Relaxed surfaces of Si3Ta2As (P4/nmm)

Miller indices refer to the conventional cell with roughly a = 3.4 Å, c = 15.9 Å. A slab's termination, or an adsorbate's site, needn't be the most stable one. Unless it was free, the lattice is the bulk crystal's, which may come from another functional.

A (001) slab (2 As, 6 Si and 4 Ta atoms), relaxed in r2SCAN:
12
Lattice="3.4437 0 0 0 3.4437 0 0 0 29.0511" pbc="T T F"
As 2.583 2.583 7.43
Ta 0.861 0.861 8.524
Si 2.583 0.861 10.566
Si 0.861 2.583 10.566
Ta 2.583 2.583 12.55
Si 0.861 0.861 13.823
Si 2.583 2.583 15.228
Ta 0.861 0.861 16.501
Si 2.583 0.861 18.485
Si 0.861 2.583 18.485
Ta 2.583 2.583 20.527
As 0.861 0.861 21.621

A (001) slab with H added as an adsorbate (8 As, 1 H, 24 Si and 16 Ta atoms), relaxed in r2SCAN with the first 24 atoms held:
49
Lattice="6.8874 0 0 0 6.8874 0 0 0 29.0511" pbc="T T F"
As 2.583 2.583 6.18
As 6.026 2.583 6.18
As 2.583 6.026 6.18
As 6.026 6.026 6.18
Ta 0.861 0.861 7.274
Ta 4.305 0.861 7.274
Ta 0.861 4.305 7.274
Ta 4.305 4.305 7.274
Si 2.583 0.861 9.316
Si 6.026 0.861 9.316
Si 0.861 2.583 9.316
Si 4.305 2.583 9.316
Si 2.583 4.305 9.316
Si 6.026 4.305 9.316
Si 0.861 6.026 9.316
Si 4.305 6.026 9.316
Ta 2.583 2.583 11.3
Ta 6.026 2.583 11.3
Ta 2.583 6.026 11.3
Ta 6.026 6.026 11.3
Si 0.861 0.861 12.573
Si 4.305 0.861 12.573
Si 0.861 4.305 12.573
Si 4.305 4.305 12.573
Si 2.584 2.584 13.983
Si 6.026 2.584 13.983
Si 2.584 6.026 13.983
Si 6.026 6.026 13.983
Ta 0.861 0.861 15.252
Ta 4.305 0.861 15.251
Ta 0.861 4.305 15.251
Ta 4.305 4.305 15.253
Si 2.583 0.861 17.233
Si 6.026 0.861 17.233
Si 0.861 2.583 17.233
Si 4.305 2.579 17.232
Si 2.579 4.305 17.232
Si 6.03 4.305 17.232
Si 0.861 6.026 17.233
Si 4.305 6.03 17.232
Ta 2.603 2.603 19.272
Ta 6.006 2.603 19.272
Ta 2.603 6.006 19.272
Ta 6.006 6.006 19.272
As 0.861 0.861 20.307
As 4.305 0.861 20.41
As 0.861 4.305 20.41
As 4.305 4.305 20.377
H 0.861 0.861 21.814

A (001) slab with S added as an adsorbate (8 As, 1 S, 24 Si and 16 Ta atoms), relaxed in r2SCAN with the first 24 atoms held:
49
Lattice="6.8874 0 0 0 6.8874 0 0 0 29.0511" pbc="T T F"
As 2.583 2.583 6.18
As 6.026 2.583 6.18
As 2.583 6.026 6.18
As 6.026 6.026 6.18
Ta 0.861 0.861 7.274
Ta 4.305 0.861 7.274
Ta 0.861 4.305 7.274
Ta 4.305 4.305 7.274
Si 2.583 0.861 9.316
Si 6.026 0.861 9.316
Si 0.861 2.583 9.316
Si 4.305 2.583 9.316
Si 2.583 4.305 9.316
Si 6.026 4.305 9.316
Si 0.861 6.026 9.316
Si 4.305 6.026 9.316
Ta 2.583 2.583 11.3
Ta 6.026 2.583 11.3
Ta 2.583 6.026 11.3
Ta 6.026 6.026 11.3
Si 0.861 0.861 12.573
Si 4.305 0.861 12.573
Si 0.861 4.305 12.573
Si 4.305 4.305 12.573
Si 2.581 2.581 13.985
Si 6.029 2.579 13.986
Si 2.579 6.029 13.986
Si 6.023 6.023 13.982
Ta 4.307 0.859 15.25
Ta 0.859 4.307 15.25
Ta 4.309 4.309 15.246
Ta 0.857 0.857 15.251
Si 2.582 0.86 17.227
Si 6.022 0.857 17.248
Si 0.86 2.582 17.227
Si 4.305 2.582 17.229
Si 2.582 4.305 17.229
Si 6.025 4.302 17.233
Si 0.857 6.022 17.248
Si 4.302 6.025 17.233
Ta 2.584 2.584 19.268
Ta 5.994 2.6 19.289
Ta 2.6 5.994 19.289
Ta 5.98 5.98 19.271
As 0.901 0.901 20.303
As 4.302 0.848 20.367
As 0.848 4.302 20.367
As 4.303 4.303 20.416
S 2.052 2.052 21.822

A (001) slab with S added as an adsorbate (8 As, 1 S, 24 Si and 16 Ta atoms), relaxed in r2SCAN with the first 24 atoms held:
49
Lattice="6.8874 0 0 0 6.8874 0 0 0 29.0511" pbc="T T F"
As 2.583 2.583 6.18
As 6.026 2.583 6.18
As 2.583 6.026 6.18
As 6.026 6.026 6.18
Ta 0.861 0.861 7.274
Ta 4.305 0.861 7.274
Ta 0.861 4.305 7.274
Ta 4.305 4.305 7.274
Si 2.583 0.861 9.316
Si 6.026 0.861 9.316
Si 0.861 2.583 9.316
Si 4.305 2.583 9.316
Si 2.583 4.305 9.316
Si 6.026 4.305 9.316
Si 0.861 6.026 9.316
Si 4.305 6.026 9.316
Ta 2.583 2.583 11.3
Ta 6.026 2.583 11.3
Ta 2.583 6.026 11.3
Ta 6.026 6.026 11.3
Si 0.861 0.861 12.573
Si 4.305 0.861 12.573
Si 0.861 4.305 12.573
Si 4.305 4.305 12.573
Si 2.593 2.583 13.979
Si 6.038 2.583 13.983
Si 2.581 6.026 13.984
Si 6.033 6.026 13.988
Ta 4.301 0.869 15.246
Ta 4.301 4.296 15.246
Ta 0.868 0.871 15.252
Ta 0.868 4.295 15.252
Si 2.59 0.863 17.244
Si 6.032 0.863 17.225
Si 4.314 2.583 17.238
Si 2.59 4.302 17.244
Si 6.032 4.302 17.225
Si 0.868 6.026 17.216
Si 4.301 6.026 17.212
Si 0.874 2.583 17.268
Ta 6.014 6.026 19.23
Ta 2.66 2.583 19.27
Ta 6.003 2.583 19.319
Ta 2.628 6.026 19.287
As 0.832 0.8 20.335
As 0.832 4.366 20.335
As 4.318 0.867 20.43
As 4.318 4.299 20.43
S 6.636 6.026 21.738

A (001) slab with S added as an adsorbate (8 As, 1 S, 24 Si and 16 Ta atoms), relaxed in r2SCAN with the first 24 atoms held:
49
Lattice="6.8874 0 0 0 6.8874 0 0 0 29.0511" pbc="T T F"
As 2.583 2.583 6.18
As 6.026 2.583 6.18
As 2.583 6.026 6.18
As 6.026 6.026 6.18
Ta 0.861 0.861 7.274
Ta 4.305 0.861 7.274
Ta 0.861 4.305 7.274
Ta 4.305 4.305 7.274
Si 2.583 0.861 9.316
Si 6.026 0.861 9.316
Si 0.861 2.583 9.316
Si 4.305 2.583 9.316
Si 2.583 4.305 9.316
Si 6.026 4.305 9.316
Si 0.861 6.026 9.316
Si 4.305 6.026 9.316
Ta 2.583 2.583 11.3
Ta 6.026 2.583 11.3
Ta 2.583 6.026 11.3
Ta 6.026 6.026 11.3
Si 0.861 0.861 12.573
Si 4.305 0.861 12.573
Si 0.861 4.305 12.573
Si 4.305 4.305 12.573
Si 2.583 2.583 13.989
Si 6.026 2.583 13.981
Si 2.583 6.026 13.981
Si 6.026 6.026 13.979
Ta 0.85 0.85 15.25
Ta 4.315 0.85 15.25
Ta 0.85 4.315 15.25
Ta 4.315 4.315 15.25
Si 2.583 0.853 17.217
Si 0.853 2.583 17.217
Si 4.312 2.583 17.217
Si 2.583 4.312 17.217
Si 6.026 0.858 17.262
Si 6.026 4.308 17.262
Si 0.858 6.026 17.262
Si 4.308 6.026 17.262
Ta 2.583 2.583 19.208
Ta 6.026 2.583 19.326
Ta 2.583 6.026 19.326
Ta 6.026 6.026 19.278
As 0.899 0.899 20.411
As 4.266 0.899 20.411
As 0.899 4.266 20.411
As 4.266 4.266 20.411
S 2.583 2.583 21.698
